Relaxed point defects in Ti3W4C7 (P63/mmc)

Each is one defect in a periodic cell, named by the atoms that it adds and removes. Nearby atoms may have rearranged, and its site needn't be the most stable one. Unless it was free, the lattice is the bulk crystal's, which may come from another functional.

Cu in place of one C atom (C251CuTi108W144), relaxed in r2SCAN:
504
Lattice="-8.9485 0 0 4.4742 -7.7496 0 0 0 74.1255" pbc="T T T"
C -2.985 -5.171 0
C 0 -5.166 0.006
C 2.985 -5.171 0
C -4.474 -2.583 -0.006
C -1.489 -2.579 0
C 1.489 -2.579 0
C -5.971 0 0
C -2.978 0 0
Cu 0 0 0
Ti -1.499 -6.032 1.277
Ti 1.499 -6.032 1.277
Ti -5.975 -3.45 1.258
Ti -2.974 -3.45 1.258
Ti 0 -3.436 1.277
Ti -4.474 -0.85 1.258
Ti -4.474 -5.894 1.411
Ti -7.342 -0.928 1.411
Ti -1.607 -0.928 1.411
C -2.978 -6.886 2.576
C 0 -6.885 2.566
C 2.978 -6.886 2.576
C -4.474 -4.285 2.589
C -1.488 -4.307 2.566
C 1.488 -4.307 2.566
C -5.948 -1.732 2.589
C -3.001 -1.732 2.589
C 0 -1.727 2.576
W 0 -5.166 3.849
W -1.485 -7.745 3.861
W 1.485 -7.745 3.861
W -2.975 -5.164 3.861
W 2.975 -5.164 3.861
W -4.474 -2.583 3.862
W -1.49 -2.591 3.861
W 1.49 -2.591 3.861
W 0 0 3.853
C -2.981 -6.888 5.285
C 0 -6.884 5.286
C 2.981 -6.888 5.285
C -4.474 -4.306 5.288
C -1.487 -4.308 5.286
C 1.487 -4.308 5.286
C -5.966 -1.722 5.288
C -2.982 -1.722 5.288
C 0 -1.724 5.285
W -2.982 -5.166 6.675
W 0 -5.166 6.674
W 2.982 -5.166 6.675
W -4.474 -2.583 6.676
W -1.491 -2.584 6.675
W 1.491 -2.584 6.675
W -5.965 0.001 6.675
W -2.983 0.001 6.675
W 0 0 6.672
C -2.983 -6.889 8.057
C 0 -6.888 8.059
C 2.983 -6.889 8.057
C -4.474 -4.305 8.059
C -1.491 -4.305 8.059
C 1.491 -4.305 8.059
C -5.965 -1.722 8.059
C -2.983 -1.722 8.059
C 0 -1.722 8.057
W -2.983 -5.166 9.491
W 0 -5.166 9.49
W 2.983 -5.166 9.491
W -4.474 -2.583 9.491
W -1.491 -2.583 9.491
W 1.491 -2.583 9.491
W -5.966 0 9.491
W -2.983 0 9.491
W 0 0 9.49
C -2.983 -6.889 10.767
C 0 -6.889 10.767
C 2.983 -6.889 10.767
C -4.474 -4.306 10.767
C -1.491 -4.305 10.767
C 1.491 -4.305 10.767
C -5.966 -1.722 10.767
C -2.983 -1.722 10.767
C 0 -1.722 10.767
Ti -4.474 -6.027 12.038
Ti -1.491 -6.027 12.038
Ti 1.491 -6.027 12.038
Ti -5.966 -3.444 12.038
Ti -2.983 -3.444 12.038
Ti 0 -3.444 12.038
Ti -7.457 -0.861 12.038
Ti -4.474 -0.861 12.038
Ti -1.491 -0.861 12.038
C -2.983 -5.166 13.313
C 0 -5.166 13.313
C 2.983 -5.166 13.313
C -4.474 -2.583 13.313
C -1.491 -2.583 13.313
C 1.491 -2.583 13.313
C -5.966 0 13.313
C -2.983 0 13.313
C 0 0 13.313
Ti -2.983 -6.889 14.58
Ti 0 -6.888 14.58
Ti 2.983 -6.889 14.58
Ti -4.474 -4.305 14.58
Ti -1.491 -4.305 14.58
Ti 1.491 -4.305 14.58
Ti -5.966 -1.722 14.58
Ti -2.983 -1.722 14.58
Ti 0 -1.722 14.58
C -4.474 -6.028 15.858
C -1.491 -6.027 15.858
C 1.491 -6.027 15.858
C -5.966 -3.444 15.858
C -2.983 -3.444 15.858
C 0 -3.444 15.858
C -7.457 -0.861 15.858
C -4.474 -0.861 15.858
C -1.491 -0.861 15.858
W -2.983 -5.166 17.142
W 0 -5.166 17.142
W 2.983 -5.166 17.142
W -4.474 -2.583 17.142
W -1.491 -2.583 17.142
W 1.491 -2.583 17.142
W -5.966 0 17.142
W -2.983 0 17.142
W 0 0 17.142
C -4.474 -6.027 18.548
C -1.491 -6.027 18.548
C 1.491 -6.027 18.548
C -5.966 -3.444 18.548
C -2.983 -3.444 18.548
C 0 -3.444 18.548
C -7.457 -0.861 18.548
C -4.474 -0.861 18.548
C -1.491 -0.861 18.548
W -2.983 -5.166 19.955
W 0 -5.166 19.955
W 2.983 -5.166 19.955
W -4.474 -2.583 19.955
W -1.491 -2.583 19.955
W 1.491 -2.583 19.955
W -5.966 0 19.955
W -2.983 0 19.955
W 0 0 19.955
C -4.474 -6.028 21.239
C -1.491 -6.027 21.239
C 1.491 -6.027 21.239
C -5.966 -3.444 21.239
C -2.983 -3.444 21.239
C 0 -3.444 21.239
C -7.457 -0.861 21.239
C -4.474 -0.861 21.239
C -1.491 -0.861 21.239
Ti -2.983 -6.889 22.52
Ti 0 -6.889 22.519
Ti 2.983 -6.889 22.52
Ti -4.474 -4.305 22.519
Ti -1.491 -4.305 22.519
Ti 1.491 -4.305 22.519
Ti -5.966 -1.722 22.519
Ti -2.983 -1.722 22.519
Ti 0 -1.722 22.52
C -2.983 -5.166 23.784
C 0 -5.166 23.784
C 2.983 -5.166 23.784
C -4.474 -2.583 23.784
C -1.491 -2.583 23.784
C 1.491 -2.583 23.784
C -5.966 0 23.784
C -2.983 0 23.784
C 0 0 23.784
Ti -4.474 -6.027 25.061
Ti -1.491 -6.028 25.061
Ti 1.491 -6.028 25.061
Ti -5.966 -3.444 25.061
Ti -2.983 -3.444 25.061
Ti 0 -3.444 25.061
Ti -7.457 -0.861 25.061
Ti -4.474 -0.861 25.061
Ti -1.491 -0.861 25.061
C -2.983 -6.889 26.33
C 0 -6.889 26.33
C 2.983 -6.889 26.33
C -4.474 -4.305 26.33
C -1.491 -4.305 26.33
C 1.491 -4.305 26.33
C -5.966 -1.722 26.33
C -2.983 -1.722 26.33
C 0 -1.722 26.33
W -2.983 -5.166 27.607
W 0 -5.166 27.607
W 2.983 -5.166 27.607
W -4.474 -2.583 27.607
W -1.491 -2.583 27.607
W 1.491 -2.583 27.607
W -5.966 0 27.607
W -2.983 0 27.607
W 0 0 27.607
C -2.983 -6.889 29.037
C 0 -6.889 29.037
C 2.983 -6.889 29.037
C -4.474 -4.305 29.037
C -1.491 -4.305 29.037
C 1.491 -4.305 29.037
C -5.966 -1.722 29.037
C -2.983 -1.722 29.037
C 0 -1.722 29.037
W -2.983 -5.166 30.423
W 0 -5.166 30.423
W 2.983 -5.166 30.423
W -4.474 -2.583 30.423
W -1.491 -2.583 30.423
W 1.491 -2.583 30.423
W -5.966 0 30.423
W -2.983 0 30.423
W 0 0 30.423
C -2.983 -6.889 31.808
C 0 -6.889 31.808
C 2.983 -6.889 31.808
C -4.474 -4.305 31.808
C -1.491 -4.305 31.808
C 1.491 -4.305 31.808
C -5.966 -1.722 31.808
C -2.983 -1.722 31.808
C 0 -1.722 31.808
W -2.983 -5.166 33.239
W 0 -5.166 33.24
W 2.983 -5.166 33.239
W -4.474 -2.583 33.239
W -1.491 -2.583 33.239
W 1.491 -2.583 33.239
W -5.966 0 33.239
W -2.983 0 33.239
W 0 0 33.24
C -2.983 -6.889 34.517
C 0 -6.889 34.517
C 2.983 -6.889 34.517
C -4.474 -4.305 34.517
C -1.491 -4.305 34.517
C 1.491 -4.305 34.517
C -5.966 -1.722 34.517
C -2.983 -1.722 34.517
C 0 -1.722 34.517
Ti -4.474 -6.027 35.791
Ti -1.491 -6.027 35.791
Ti 1.491 -6.027 35.791
Ti -5.966 -3.444 35.791
Ti -2.983 -3.444 35.791
Ti 0 -3.444 35.791
Ti -7.457 -0.861 35.791
Ti -4.474 -0.861 35.791
Ti -1.491 -0.861 35.791
C -2.983 -5.166 37.063
C 0 -5.166 37.063
C 2.983 -5.166 37.063
C -4.474 -2.583 37.063
C -1.491 -2.583 37.063
C 1.491 -2.583 37.063
C -5.966 0 37.063
C -2.983 0 37.063
C 0 0 37.063
Ti -2.983 -6.889 38.334
Ti 0 -6.889 38.334
Ti 2.983 -6.889 38.334
Ti -4.474 -4.305 38.334
Ti -1.491 -4.305 38.334
Ti 1.491 -4.305 38.334
Ti -5.966 -1.722 38.334
Ti -2.983 -1.722 38.334
Ti 0 -1.722 38.334
C -4.474 -6.027 39.609
C -1.491 -6.027 39.609
C 1.491 -6.027 39.609
C -5.966 -3.444 39.609
C -2.983 -3.444 39.609
C 0 -3.444 39.609
C -7.457 -0.861 39.609
C -4.474 -0.861 39.609
C -1.491 -0.861 39.609
W -2.983 -5.166 40.886
W 0 -5.166 40.886
W 2.983 -5.166 40.886
W -4.474 -2.583 40.886
W -1.491 -2.583 40.886
W 1.491 -2.583 40.886
W -5.966 0 40.886
W -2.983 0 40.886
W 0 0 40.886
C -4.474 -6.027 42.318
C -1.491 -6.027 42.318
C 1.491 -6.027 42.318
C -5.966 -3.444 42.318
C -2.983 -3.444 42.318
C 0 -3.444 42.318
C -7.457 -0.861 42.318
C -4.474 -0.861 42.318
C -1.491 -0.861 42.318
W -2.983 -5.166 43.702
W 0 -5.166 43.702
W 2.983 -5.166 43.702
W -4.474 -2.583 43.702
W -1.491 -2.583 43.702
W 1.491 -2.583 43.702
W -5.966 0 43.702
W -2.983 0 43.702
W 0 0 43.702
C -4.474 -6.027 45.088
C -1.491 -6.027 45.088
C 1.491 -6.027 45.088
C -5.966 -3.444 45.088
C -2.983 -3.444 45.088
C 0 -3.444 45.088
C -7.457 -0.861 45.088
C -4.474 -0.861 45.088
C -1.491 -0.861 45.088
W -2.983 -5.166 46.519
W 0 -5.166 46.519
W 2.983 -5.166 46.519
W -4.474 -2.583 46.519
W -1.491 -2.583 46.519
W 1.491 -2.583 46.519
W -5.966 0 46.519
W -2.983 0 46.519
W 0 0 46.519
C -4.474 -6.027 47.795
C -1.491 -6.027 47.795
C 1.491 -6.027 47.795
C -5.966 -3.444 47.795
C -2.983 -3.444 47.795
C 0 -3.444 47.795
C -7.457 -0.861 47.795
C -4.474 -0.861 47.795
C -1.491 -0.861 47.795
Ti -2.983 -6.889 49.064
Ti 0 -6.889 49.064
Ti 2.983 -6.889 49.064
Ti -4.474 -4.305 49.064
Ti -1.491 -4.305 49.064
Ti 1.491 -4.305 49.064
Ti -5.966 -1.722 49.064
Ti -2.983 -1.722 49.064
Ti 0 -1.722 49.064
C -2.983 -5.166 50.341
C 0 -5.166 50.341
C 2.983 -5.166 50.341
C -4.474 -2.583 50.341
C -1.491 -2.583 50.341
C 1.491 -2.583 50.341
C -5.966 0 50.341
C -2.983 0 50.341
C 0 0 50.341
Ti -4.474 -6.027 51.606
Ti -1.491 -6.027 51.606
Ti 1.491 -6.027 51.606
Ti -5.966 -3.444 51.606
Ti -2.983 -3.444 51.606
Ti 0 -3.444 51.606
Ti -7.457 -0.861 51.606
Ti -4.474 -0.861 51.606
Ti -1.491 -0.861 51.606
C -2.983 -6.889 52.886
C 0 -6.889 52.886
C 2.983 -6.889 52.886
C -4.474 -4.305 52.886
C -1.491 -4.305 52.886
C 1.491 -4.305 52.886
C -5.966 -1.722 52.886
C -2.983 -1.722 52.886
C 0 -1.722 52.886
W -2.983 -5.166 54.171
W 0 -5.166 54.171
W 2.983 -5.166 54.171
W -4.474 -2.583 54.171
W -1.491 -2.583 54.171
W 1.491 -2.583 54.171
W -5.966 0 54.171
W -2.983 0 54.171
W 0 0 54.171
C -2.983 -6.889 55.577
C 0 -6.889 55.577
C 2.983 -6.889 55.577
C -4.474 -4.305 55.577
C -1.491 -4.305 55.577
C 1.491 -4.305 55.577
C -5.966 -1.722 55.577
C -2.983 -1.722 55.577
C 0 -1.722 55.577
W -2.983 -5.166 56.983
W 0 -5.166 56.983
W 2.983 -5.166 56.983
W -4.474 -2.583 56.983
W -1.491 -2.583 56.983
W 1.491 -2.583 56.983
W -5.966 0 56.983
W -2.983 0 56.983
W 0 0 56.983
C -2.983 -6.889 58.268
C 0 -6.889 58.268
C 2.983 -6.889 58.268
C -4.474 -4.305 58.268
C -1.491 -4.305 58.268
C 1.491 -4.305 58.268
C -5.966 -1.722 58.268
C -2.983 -1.722 58.268
C 0 -1.722 58.268
Ti -4.474 -6.027 59.545
Ti -1.491 -6.028 59.545
Ti 1.491 -6.028 59.545
Ti -5.966 -3.444 59.545
Ti -2.983 -3.444 59.545
Ti 0 -3.444 59.545
Ti -7.457 -0.861 59.545
Ti -4.474 -0.861 59.545
Ti -1.491 -0.861 59.545
C -2.983 -5.166 60.813
C 0 -5.166 60.813
C 2.983 -5.166 60.813
C -4.474 -2.583 60.813
C -1.491 -2.583 60.813
C 1.491 -2.583 60.813
C -5.966 0 60.813
C -2.983 0 60.813
C 0 0 60.813
Ti -2.983 -6.889 62.087
Ti 0 -6.889 62.087
Ti 2.983 -6.889 62.087
Ti -4.474 -4.305 62.087
Ti -1.491 -4.305 62.087
Ti 1.491 -4.305 62.087
Ti -5.966 -1.722 62.087
Ti -2.983 -1.722 62.087
Ti 0 -1.722 62.087
C -4.474 -6.028 63.359
C -1.492 -6.028 63.359
C 1.492 -6.028 63.359
C -5.966 -3.444 63.359
C -2.983 -3.444 63.359
C 0 -3.444 63.359
C -7.457 -0.861 63.359
C -4.474 -0.861 63.359
C -1.491 -0.861 63.359
W -2.983 -5.167 64.635
W 0 -5.166 64.634
W 2.983 -5.167 64.635
W -4.474 -2.583 64.635
W -1.491 -2.583 64.635
W 1.491 -2.583 64.635
W -5.966 0 64.635
W -2.983 0 64.635
W 0 0 64.636
C -4.474 -6.028 66.068
C -1.491 -6.027 66.067
C 1.491 -6.027 66.067
C -5.966 -3.444 66.067
C -2.983 -3.444 66.067
C 0 -3.445 66.067
C -7.457 -0.861 66.068
C -4.474 -0.861 66.067
C -1.491 -0.861 66.068
W 0 -5.166 67.449
W -2.983 -5.166 67.45
W 2.983 -5.166 67.45
W -4.474 -2.583 67.452
W -1.492 -2.583 67.45
W 1.492 -2.583 67.45
W -5.965 -0.001 67.45
W -2.983 -0.001 67.45
W 0 0 67.453
C -4.474 -6.026 68.84
C -1.492 -6.028 68.837
C 1.492 -6.028 68.837
C -5.962 -3.442 68.84
C -2.987 -3.442 68.84
C 0 -3.444 68.837
C -7.455 -0.862 68.84
C -4.474 -0.866 68.84
C -1.493 -0.862 68.84
W -5.964 -5.159 70.265
W -2.984 -5.159 70.265
W 0 -5.166 70.263
W -7.45 -2.586 70.265
W -4.474 -2.583 70.276
W -1.499 -2.586 70.265
W -5.96 -0.005 70.265
W -2.989 -0.005 70.265
W 0 0 70.273
C -4.474 -6.022 71.55
C -1.474 -6.017 71.536
C 1.474 -6.017 71.536
C 0 -3.465 71.536
C -7.453 -0.864 71.55
C -1.496 -0.864 71.55
C -5.962 -3.442 71.56
C -2.986 -3.442 71.56
C -4.474 -0.865 71.56
Ti -2.868 -6.822 72.714
Ti 2.868 -6.822 72.714
Ti 0 -1.855 72.714
Ti -4.474 -4.314 72.849
Ti -5.973 -1.718 72.849
Ti -2.975 -1.718 72.849
Ti 0 -6.899 72.868
Ti -1.501 -4.3 72.868
Ti 1.501 -4.3 72.868
